Relaxed crystal structures

GdRhSnH2 (P63/mmc), relaxed in r2SCAN:
{"group": "P6_3/mmc", "cell": {"a": 4.493, "c": 8.328}, "sites": [["Gd", "2a", 0, 0, 0], ["Rh", "2c", "1/3", "2/3", 0.25], ["Sn", "2d", "1/3", "2/3", 0.75], ["H", "4f", "1/3", "2/3", 0.0472]]}

LaSnH (Cmcm), relaxed in r2SCAN:
{"group": "Cmcm", "cell": {"a": 4.493, "b": 12.731, "c": 4.463}, "sites": [["La", "4c", 0, 0.1568, 0.25], ["Sn", "4c", 0, 0.4305, 0.25], ["H", "4c", 0, 0.7424, 0.25]]}

Nb3SnH2 (P42/mmc), relaxed in r2SCAN:
{"group": "P4_2/mmc", "cell": {"a": 5.434, "c": 5.406}, "sites": [["Sn", "2c", 0, 0.5, 0], ["Nb", "2e", 0, 0, 0.25], ["Nb", "4k", 0.2555, 0.5, 0.5], ["H", "4j", 0.2536, 0, 0]]}

Ta3SnH2 (P42/mmc), relaxed in r2SCAN:
{"group": "P4_2/mmc", "cell": {"a": 5.417, "c": 5.372}, "sites": [["Sn", "2c", 0, 0.5, 0], ["Ta", "2e", 0, 0, 0.25], ["Ta", "4k", 0.2553, 0.5, 0.5], ["H", "4j", 0.2544, 0, 0]]}

Nb2MoSnH2 (P42/mmc), relaxed in r2SCAN:
{"group": "P4_2/mmc", "cell": {"a": 5.389, "c": 5.325}, "sites": [["Sn", "2c", 0, 0.5, 0], ["Mo", "2e", 0, 0, 0.25], ["Nb", "4k", 0.2547, 0.5, 0.5], ["H", "4j", 0.2439, 0, 0]]}

Ta5SnH4 (P-4m2), relaxed in r2SCAN:
{"group": "P-4m2", "cell": {"a": 3.542, "c": 9.564}, "sites": [["Ta", "1a", 0, 0, 0], ["Ta", "2f", 0.5, 0.5, 0.176], ["Ta", "2e", 0, 0, 0.344], ["Sn", "1c", 0.5, 0.5, 0.5], ["H", "2g", 0, 0.5, 0.0867], ["H", "2g", 0, 0.5, 0.7394]]}

TiTa2SnH2 (Pmmm), relaxed in r2SCAN:
{"group": "Pmmm", "cell": {"a": 5.419, "b": 5.401, "c": 5.322}, "sites": [["Sn", "1e", 0, 0.5, 0], ["Sn", "1d", 0.5, 0, 0.5], ["Ti", "2q", 0, 0, 0.2557], ["Ta", "2l", 0.2442, 0.5, 0.5], ["Ta", "2o", 0.5, 0.2474, 0], ["H", "2i", 0.2413, 0, 0], ["H", "2t", 0.5, 0.5, 0.2528]]}

Ta3SnH2 (Ama2), relaxed in r2SCAN:
{"group": "Ama2", "cell": {"a": 5.417, "b": 7.634, "c": 7.624}, "sites": [["Sn", "4b", 0.25, 0.7442, 0.25], ["Ta", "4a", 0, 0, 0.4887], ["Ta", "4b", 0.25, 0.8683, 0.8793], ["Ta", "4b", 0.25, 0.1207, 0.1342], ["H", "4a", 0, 0, 0.0026], ["H", "4b", 0.25, 0.3749, 0.1233]]}

Ta3SnH2 (R32), relaxed in r2SCAN:
{"group": "R32", "cell": {"a": 7.601, "c": 9.471}, "sites": [["Ta", "9d", 0.2448, 0, 0], ["Ta", "9e", 0.7394, 0, 0.5], ["Sn", "6c", 0, 0, 0.2612], ["H", "3a", 0, 0, 0], ["H", "9e", 0.249, 0, 0.5]]}
